Relaxed structures from a DFT study of gaseous VOBr; name: bromooxovanadium

They can include metastable forms and fragments. An ion may have rearranged or come apart. Learned potentials proposed many of the starting structures.

The neutral form of VOBr (1 Br, 1 O and 1 V atoms, triplet), relaxed in ωB97X-D3(BJ):
3
pbc="F F F"
V -0.409 0.158 0.042
O -0.601 0.998 1.351
Br 1.011 -1.156 -1.393

The cation of VOBr (1 Br, 1 O and 1 V atoms, charge +1, doublet), relaxed in ωB97X-D3(BJ):
3
pbc="F F F"
V -0.051 -0.19 0.664
O -0.568 1.234 0.623
Br 0.619 -1.043 -1.288

The anion of VOBr (1 Br, 1 O and 1 V atoms, charge -1, quartet), relaxed in ωB97X-D3(BJ):
3
pbc="F F F"
V -0.49 0.194 0.013
O -0.506 0.997 1.426
Br 0.997 -1.191 -1.439
